Relaxed crystal structures

CsMoO(P2O7) (P21/c), relaxed in r2SCAN+U:
{"group": "P2_1/c", "cell": {"a": 5.16, "b": 11.87, "c": 12.989, "beta": 111.5}, "sites": [["Cs", "4e", 0.2199, 0.1554, 0.4499], ["Mo", "4e", 0.4505, 0.5494, 0.6894], ["P", "4e", 0.0414, 0.6721, 0.8067], ["P", "4e", 0.1387, 0.6006, 0.4164], ["O", "4e", 0.1293, 0.6974, 0.3298], ["O", "4e", 0.1478, 0.6047, 0.9099], ["O", "4e", 0.161, 0.0683, 0.1014], ["O", "4e", 0.1616, 0.6436, 0.7184], ["O", "4e", 0.2793, 0.1785, 0.7488], ["O", "4e", 0.2876, 0.5064, 0.3817], ["O", "4e", 0.2892, 0.6445, 0.5321], ["O", "4e", 0.4453, 0.5275, 0.1944]]}

Cs2MoO3(SeO3) (Pnma), relaxed in r2SCAN+U:
{"group": "Pnma", "cell": {"a": 9.374, "b": 6.451, "c": 13.47}, "sites": [["Cs", "4c", -0.0093, 0.75, 0.1175], ["Cs", "4c", 0.4847, 0.75, 0.097], ["Mo", "4c", 0.7823, 0.25, 0.1224], ["Se", "4c", 0.782, 0.25, 0.3434], ["O", "8d", 0.7628, 0.0588, 0.2516], ["O", "4c", 0.4544, 0.25, 0.1305], ["O", "4c", -0.0339, 0.25, 0.1073], ["O", "8d", 0.7258, 0.0363, 0.0527]]}

Na2MoO3(SeO3) (P213), relaxed in r2SCAN+U:
{"group": "P2_13", "cell": {"a": 8.311}, "sites": [["Na", "4a", 0.9708, 0.9708, 0.9708], ["Na", "4a", 0.5044, 0.5044, 0.5044], ["Mo", "4a", 0.2127, 0.2127, 0.2127], ["Se", "4a", 0.7085, 0.7085, 0.7085], ["O", "12b", 0.9612, 0.2109, 0.1278], ["O", "12b", 0.4108, 0.1426, 0.2338]]}

BaMoO3(SeO3) (P3m1), relaxed in r2SCAN+U:
{"group": "P3m1", "cell": {"a": 5.598, "c": 5.246}, "sites": [["Ba", "1a", 0, 0, 0.961], ["Mo", "1b", "1/3", "2/3", 0.4292], ["Se", "1c", "2/3", "1/3", 0.2895], ["O", "3d", 0.5092, 0.4908, 0.1355], ["O", "3d", 0.1703, 0.8297, 0.5649]]}

Na2MoO3(SeO3) (P63), relaxed in r2SCAN+U:
{"group": "P6_3", "cell": {"a": 5.504, "c": 11.28}, "sites": [["Na", "2b", "2/3", "1/3", 0.348], ["Na", "2b", "2/3", "1/3", 0.0475], ["Mo", "2b", "1/3", "2/3", 0.1467], ["Se", "2a", 0, 0, 0.0757], ["O", "6c", 0.2182, 0.3203, 0.0083], ["O", "6c", 0.4256, -0.0097, 0.2088]]}

MgMoO3(SeO3) (P63), relaxed in r2SCAN+U:
{"group": "P6_3", "cell": {"a": 5.426, "c": 10.129}, "sites": [["Mg", "2b", "2/3", "1/3", 0.354], ["Mo", "2b", "1/3", "2/3", 0.1618], ["Se", "2a", 0, 0, 0.068], ["O", "6c", 0.1751, 0.3339, -0.0016], ["O", "6c", 0.4715, 0.9971, 0.2355]]}

MgMoO3(SeO3) (R-3), relaxed in r2SCAN+U:
{"group": "R-3", "cell": {"a": 5.357, "c": 30.302}, "sites": [["Mg", "3a", 0, 0, 0], ["Mg", "3b", 0, 0, 0.5], ["Mo", "6c", 0, 0, 0.1019], ["Se", "6c", 0, 0, 0.7368], ["O", "18f", 0.3301, 0.2001, 0.0468], ["O", "18f", 0.088, 0.3275, 0.1261]]}

CaMoO3(SeO3) (P3), relaxed in r2SCAN+U:
{"group": "P3", "cell": {"a": 5.392, "c": 4.912}, "sites": [["Ca", "1a", 0, 0, 0], ["Mo", "1b", "1/3", "2/3", 0.52], ["Se", "1c", "2/3", "1/3", 0.3756], ["O", "3d", 0.5891, 0.5732, 0.2142], ["O", "3d", 0.0871, 0.7431, 0.6719]]}

MgMoO3(SeO3) (P213), relaxed in r2SCAN+U:
{"group": "P2_13", "cell": {"a": 8.234}, "sites": [["Mg", "4a", 0.026, 0.026, 0.026], ["Mo", "4a", 0.2549, 0.2549, 0.2549], ["Se", "4a", 0.5359, 0.5359, 0.5359], ["O", "12b", 0.0408, 0.2809, 0.0946], ["O", "12b", 0.395, 0.149, 0.3727]]}

MoO2(SeO3) (P21/c), relaxed in r2SCAN+U:
{"group": "P2_1/c", "cell": {"a": 3.892, "b": 8.832, "c": 12.344, "beta": 101.82}, "sites": [["Mo", "4e", 0.1545, 0.2317, 0.1343], ["Se", "4e", 0.1919, 0.3997, 0.8935], ["O", "4e", -0.0262, 0.2953, 0.9786], ["O", "4e", 0.1856, 0.2387, 0.2937], ["O", "4e", -0.1304, 0.514, 0.8342], ["O", "4e", 0.1061, 0.045, 0.1183], ["O", "4e", 0.5975, 0.2629, 0.1299]]}

Ag2MoO3(SeO3) (P63), relaxed in r2SCAN+U:
{"group": "P6_3", "cell": {"a": 5.425, "c": 11.359}, "sites": [["Ag", "2b", "2/3", "1/3", 0.348], ["Ag", "2b", "2/3", "1/3", -0.0548], ["Mo", "2b", "1/3", "2/3", 0.1507], ["Se", "2a", 0, 0, 0.0813], ["O", "6c", 0.2375, 0.3216, 0.0129], ["O", "6c", 0.3826, 0.9785, 0.2169]]}

MoO2(SeO3) (Cc), relaxed in r2SCAN+U:
{"group": "Cc", "cell": {"a": 8.544, "b": 10.045, "c": 5.188, "beta": 89.29}, "sites": [["Mo", "4a", 0.0835, 0.1291, 0.02], ["Se", "4a", 0.1386, 0.3544, 0.5055], ["O", "4a", 0.2772, 0.1049, 0.0077], ["O", "4a", 0.0312, 0.0257, 0.2903], ["O", "4a", 0.0839, 0.2988, 0.1993], ["O", "4a", 0.0629, 0.2276, 0.686], ["O", "4a", 0.3275, 0.3253, 0.5068]]}

MoO2(SeO3) (Cm), relaxed in r2SCAN+U:
{"group": "Cm", "cell": {"a": 9.862, "b": 12.534, "c": 3.823, "beta": 94.76}, "sites": [["Mo", "4b", 0, 0.1429, 0.06], ["Se", "4b", 0.1506, 0.375, 0.1787], ["O", "2a", 0.942, 0, -0.007], ["O", "2a", 0.6068, 0, -0.0579], ["O", "4b", 0.1675, 0.1209, 0.0763], ["O", "4b", 0.9727, 0.1531, 0.5122], ["O", "4b", 1.0141, 0.3048, -0.0012], ["O", "4b", 0.2729, 0.3291, -0.0496]]}

MoO2(SeO3) (Cm), relaxed in r2SCAN:
{"group": "Cm", "cell": {"a": 9.836, "b": 12.509, "c": 3.84, "beta": 96.11}, "sites": [["Mo", "4b", 0, 0.143, 0.06], ["Se", "4b", 0.1522, 0.3754, 0.1649], ["O", "2a", 0.9417, 0, -0.0158], ["O", "2a", 0.6053, 0, -0.0742], ["O", "4b", 0.1685, 0.1216, 0.0856], ["O", "4b", 0.9727, 0.1522, 0.5069], ["O", "4b", 0.0127, 0.3045, -0.0066], ["O", "4b", 0.2718, 0.3285, -0.0643]]}

Rb2MoO3(SeO3) (Pnma), relaxed in r2SCAN+U:
{"group": "Pnma", "cell": {"a": 7.792, "b": 6.213, "c": 14.437}, "sites": [["Rb", "4c", 0.8734, 0.75, 0.467], ["Rb", "4c", 0.3421, 0.75, 0.2994], ["Mo", "4c", 0.6004, 0.25, 0.2307], ["Se", "4c", 0.5822, 0.25, 0.4376], ["O", "8d", 0.6109, 0.0484, 0.3562], ["O", "8d", 0.5472, 0.0254, 0.1648], ["O", "4c", 0.7578, 0.25, 0.5018], ["O", "4c", 0.8292, 0.25, 0.2226]]}

MgMoO3(SeO3) (P213), relaxed in HSE06:
{"group": "P2_13", "cell": {"a": 8.232}, "sites": [["Mg", "4a", 0.0248, 0.0248, 0.0248], ["Mo", "4a", 0.2538, 0.2538, 0.2538], ["Se", "4a", 0.538, 0.538, 0.538], ["O", "12b", 0.039, 0.2801, 0.0958], ["O", "12b", 0.3938, 0.149, 0.3699]]}

MgMoO3(SeO3) (P21), relaxed in r2SCAN+U:
{"group": "P2_1", "cell": {"a": 5.03, "b": 5.217, "c": 10.527, "beta": 110.23}, "sites": [["Mg", "2a", 0.8064, 0, 0.0344], ["Mo", "2a", 0.7119, 0.128, 0.4519], ["Se", "2a", 0.8555, 0.5408, 0.1798], ["O", "2a", 1.0022, 0.3444, 0.0892], ["O", "2a", 0.5734, 0.6704, 0.0527], ["O", "2a", 0.0613, 0.8005, 0.2052], ["O", "2a", 0.6007, 0.0902, 0.2839], ["O", "2a", 0.0355, 0.3138, 0.4989], ["O", "2a", 0.5022, 0.4114, 0.4693]]}

MgMoO3(SeO3) (P21212), relaxed in r2SCAN+U:
{"group": "P2_12_12", "cell": {"a": 4.912, "b": 5.16, "c": 8.989}, "sites": [["Mg", "2a", 0, 0, 0.0379], ["Se", "2b", 0, 0.5, 0.2231], ["Mo", "2b", 0, 0.5, 0.684], ["O", "4c", 0.211, 0.3401, 0.1024], ["O", "4c", 0.763, 0.1798, 0.205], ["O", "4c", 0.3377, 0.2186, 0.4259]]}
